Relaxed structures from a DFT study of ZrCp(NMe2)3 adsorbed on hydroxylated monoclinic ZrO2(-111), with 4.5 bridging OH per nm²

They can include metastable forms and reference structures, such as a clean host or a free molecule. Learned potentials proposed many of the starting structures, and made any amorphous part.

A slab (C11H35N3O78Zr37), relaxed in r2SCAN+rVV10 with the first 45 atoms held:
164
Lattice="11.9703 0 0 -4.9808 11.1149 0 0 0 34" pbc="T T F"
H 0.136 2.003 5.001
H 6.455 5.707 5.001
H 0.808 9.414 5
H 7.439 2.711 5.131
H 1.79 6.416 5.131
H -3.862 10.115 5.135
O -0.314 2.757 5.399
O 6.005 6.461 5.4
O 0.357 10.167 5.4
O 7.946 3.331 5.665
O 2.297 7.037 5.664
O -3.355 10.739 5.665
O 10.665 0.424 6.316
O 5.014 4.129 6.315
O -0.636 7.834 6.316
O 4.149 0.677 6.63
O 8.146 0.699 6.563
Zr 9.684 2.355 6.648
O -1.501 4.382 6.631
O 2.496 4.404 6.561
Zr 4.033 6.059 6.648
O -3.155 8.109 6.562
O 4.819 8.087 6.63
Zr -1.617 9.764 6.647
Zr 3.741 2.632 7.046
Zr -1.91 6.337 7.046
Zr 4.411 10.042 7.046
Zr 6.226 0.108 7.101
Zr 0.575 3.813 7.1
Zr 6.894 7.518 7.101
O 1.75 2.014 7.175
O 8.07 5.719 7.178
O 2.42 9.424 7.178
Zr 0.501 0.4 7.405
Zr 6.821 4.106 7.405
Zr 1.17 7.811 7.405
O 5.89 2.14 7.743
O 0.24 5.845 7.743
O 6.559 9.55 7.743
O -0.659 2.231 8.026
O 5.661 5.936 8.027
O 0.011 9.641 8.027
O 8.57 3.07 8.241
O 2.919 6.775 8.241
O -2.731 10.48 8.24
O 3.8 3.021 8.982
O -1.854 6.712 8.987
O 4.47 10.427 8.989
O 6.686 0.19 9.313
O 1.03 3.905 9.318
O 7.356 7.604 9.318
O 0.238 0.315 9.548
O 6.565 4.02 9.548
O 0.915 7.727 9.545
Zr 5.558 2.031 9.841
Zr -0.086 5.737 9.843
Zr 6.233 9.443 9.848
O 4.248 0.462 10.008
O -1.405 4.168 10.035
O 4.915 7.878 10.005
Zr -0.281 2.347 10.191
Zr 6.038 6.045 10.166
Zr 0.387 9.75 10.167
Zr 8.625 3.548 10.277
Zr 2.971 7.263 10.259
Zr -2.682 10.965 10.251
O 9.744 1.723 10.435
O 4.094 5.436 10.415
O -1.559 9.136 10.407
Zr 8.427 0.153 10.576
Zr 2.777 3.87 10.577
Zr -2.873 7.573 10.582
O 1.79 1.878 10.853
O 8.107 5.571 10.882
O 2.453 9.288 10.886
O 7.298 1.984 11.099
O 1.653 5.702 11.112
O -3.998 9.405 11.108
O 4.532 2.881 11.431
O -1.099 6.607 11.431
O 5.213 10.298 11.452
O -0.209 2.825 12.22
O 6.093 6.555 12.184
O 0.448 10.231 12.193
O 3.347 7.363 12.392
O -2.304 11.059 12.382
O 8.974 3.629 12.456
O 8.116 0.06 12.694
O 2.458 3.756 12.681
O -3.212 7.462 12.681
Zr 1.547 1.77 12.987
Zr 7.845 5.476 13
Zr 2.194 9.184 13.02
O 0.258 0.175 13.238
O 6.56 3.892 13.221
Zr 7.748 2.068 13.295
Zr 2.129 5.789 13.33
O 0.945 7.586 13.255
Zr -3.542 9.491 13.321
Zr 4.586 3.257 13.376
Zr -1.046 6.966 13.369
Zr 5.269 10.701 13.39
O 5.816 1.472 13.803
O 4.19 5.227 13.804
Zr 4.973 7.258 13.777
O -1.468 8.917 13.794
Zr -0.683 10.951 13.777
O 9.792 1.58 13.917
Zr -1.283 3.567 13.906
O 0.211 5.203 13.886
O 6.504 8.915 13.872
O -2.324 5.446 14.03
O 3.323 1.752 14.111
O 3.999 9.18 14.088
O 0.505 2.502 14.703
O 6.726 6.273 14.755
O 1.053 9.97 14.765
O 3.011 6.861 15.031
O -2.659 10.55 15.02
O 8.118 3.071 15.219
H 1.012 3.044 15.314
H 7.362 3.671 15.277
H 7.229 6.919 15.264
H 1.535 10.59 15.321
H 1.873 0.201 15.396
H 2.559 7.61 15.435
H 8.435 0.073 15.559
H 5.971 4.319 15.94
H 10.982 0.851 16.017
H 4.994 2.836 16.216
H -1.282 5.995 16.21
N -1.466 3.87 16.376
H 9.032 5.413 16.36
C 8.874 0.286 16.52
C 5.605 3.624 16.703
C -1.913 5.236 16.698
C 10.219 0.656 16.759
H 0.56 4.395 16.767
H 0.158 2.681 17.053
C -0.218 3.7 17.128
Zr 8.729 2.684 17.332
H 4.904 4.227 17.299
N 6.653 3.076 17.538
C 8.194 0.241 17.757
H -1.858 5.415 17.776
H 7.151 0 17.904
C 10.363 0.845 18.148
H -0.363 3.923 18.192
H 11.273 1.141 18.648
H 5.325 1.77 18.564
H 7.617 5.111 18.69
C 9.115 0.599 18.765
C 6.05 2.577 18.763
N 9.046 3.635 19.18
H 5.505 3.371 19.296
H 6.807 2.188 19.446
C 8.292 4.837 19.501
H 8.957 5.691 19.699
H 8.899 0.681 19.819
H 10.513 2.454 20.139
C 9.902 3.337 20.308
H 7.688 4.691 20.41
H -1.385 4.173 20.527
H 9.313 3.173 21.226

A slab (C11H35N3O78Zr37), relaxed in r2SCAN+rVV10 with the first 45 atoms held:
164
Lattice="11.9703 0 0 -4.9808 11.1149 0 0 0 34" pbc="T T F"
H 0.136 2.003 5.001
H 6.455 5.707 5.001
H 0.808 9.414 5
H 7.439 2.711 5.131
H 1.79 6.416 5.131
H -3.862 10.115 5.135
O -0.314 2.757 5.399
O 6.005 6.461 5.4
O 0.357 10.167 5.4
O 7.946 3.331 5.665
O 2.297 7.037 5.664
O -3.355 10.739 5.665
O 10.665 0.424 6.316
O 5.014 4.129 6.315
O -0.636 7.834 6.316
O 4.149 0.677 6.63
O 8.146 0.699 6.563
Zr 9.684 2.355 6.648
O -1.501 4.382 6.631
O 2.496 4.404 6.561
Zr 4.033 6.059 6.648
O -3.155 8.109 6.562
O 4.819 8.087 6.63
Zr -1.617 9.764 6.647
Zr 3.741 2.632 7.046
Zr -1.91 6.337 7.046
Zr 4.411 10.042 7.046
Zr 6.226 0.108 7.101
Zr 0.575 3.813 7.1
Zr 6.894 7.518 7.101
O 1.75 2.014 7.175
O 8.07 5.719 7.178
O 2.42 9.424 7.178
Zr 0.501 0.4 7.405
Zr 6.821 4.106 7.405
Zr 1.17 7.811 7.405
O 5.89 2.14 7.743
O 0.24 5.845 7.743
O 6.559 9.55 7.743
O -0.659 2.231 8.026
O 5.661 5.936 8.027
O 0.011 9.641 8.027
O 8.57 3.07 8.241
O 2.919 6.775 8.241
O -2.731 10.48 8.24
O 3.798 3.014 8.986
O -1.854 6.721 8.986
O 4.467 10.422 8.99
O 6.686 0.196 9.319
O 1.034 3.898 9.314
O 7.355 7.607 9.318
O 0.243 0.315 9.546
O 6.561 4.019 9.545
O 0.91 7.727 9.546
Zr 5.564 2.03 9.844
Zr -0.09 5.735 9.841
Zr 6.232 9.442 9.845
O 4.247 0.464 10.012
O -1.404 4.167 10.009
O 4.916 7.875 10.008
Zr -0.284 2.339 10.17
Zr 6.035 6.045 10.167
Zr 0.389 9.75 10.176
Zr 8.62 3.555 10.262
Zr 2.967 7.27 10.265
Zr -2.679 10.969 10.264
O 9.742 1.724 10.421
O 4.092 5.434 10.425
O -1.557 9.137 10.427
Zr 8.424 0.155 10.589
Zr 2.775 3.865 10.578
Zr -2.878 7.57 10.584
O 1.776 1.877 10.884
O 8.093 5.579 10.883
O 2.444 9.288 10.892
O 7.303 1.994 11.114
O 1.653 5.698 11.1
O -3.997 9.409 11.115
O 4.538 2.886 11.433
O -1.124 6.574 11.433
O 5.216 10.291 11.444
O -0.226 2.832 12.198
O 6.098 6.552 12.193
O 0.45 10.259 12.203
O 8.998 3.659 12.395
O 3.352 7.373 12.397
O -2.305 11.082 12.402
O 8.107 0.051 12.69
O 2.448 3.757 12.684
O -3.214 7.458 12.685
Zr 1.53 1.784 13.026
Zr 7.851 5.488 13.022
Zr 2.191 9.198 13.053
O 0.931 7.574 13.197
O 0.274 0.182 13.28
Zr 7.767 2.086 13.329
O 6.592 3.892 13.257
Zr 2.109 5.789 13.309
Zr -3.527 9.5 13.326
Zr 4.6 3.267 13.37
Zr -1.052 6.971 13.368
Zr 5.272 10.675 13.382
O 5.831 1.514 13.831
O 9.841 1.518 13.813
Zr -1.349 3.544 13.789
O 4.194 5.231 13.8
Zr 4.974 7.246 13.772
O -1.476 8.926 13.77
Zr -0.664 10.961 13.793
O 0.196 5.196 13.87
O 6.517 8.905 13.88
O 3.323 1.776 14.129
O -2.322 5.474 14.114
O 4.002 9.174 14.134
O 1.039 9.955 14.718
O 0.396 2.575 14.774
O 6.712 6.271 14.769
O 8.664 3.17 15.028
O 2.945 6.826 15.022
O -2.619 10.543 15.049
H 0.911 3.227 15.261
H 7.216 6.923 15.269
H 1.915 0.19 15.438
H 8.218 3.936 15.408
H 2.438 7.5 15.495
H 1.389 10.11 15.631
H 7.497 0.956 15.814
H -0.298 7.646 15.822
H 0.923 5.573 16.444
H 5.253 0.805 16.524
H 3.783 11.027 16.47
H 4.719 8.997 16.604
C 7.866 0.472 16.728
C -0.298 7.85 16.905
H -0.424 8.934 16.994
H 3.937 6.546 17.273
H -1.186 7.373 17.343
N 1.857 10.724 17.285
H 8.142 1.289 17.409
C 5.623 0.399 17.481
C 1.003 5.94 17.477
N 0.927 7.385 17.525
C 4.474 8.669 17.605
H 1.943 5.584 17.895
H -0.154 10.923 17.936
H 0.179 5.488 18.049
C 4.059 7.369 17.962
H 5.812 1.267 18.129
Zr 2.023 8.908 18.373
C 4.464 9.471 18.773
H 4.724 10.518 18.827
C 3.78 7.364 19.348
H 3.423 6.522 19.924
C 4.037 8.663 19.853
H -0.442 7.654 19.988
N 0.823 9.319 19.991
H 1.939 11.075 20.304
C -0.212 8.521 20.609
H -1.136 9.102 20.743
C 1.151 10.484 20.785
H 5.261 0.03 20.908
H 3.917 8.98 20.878
H 0.088 8.16 21.605
H 1.504 10.215 21.793
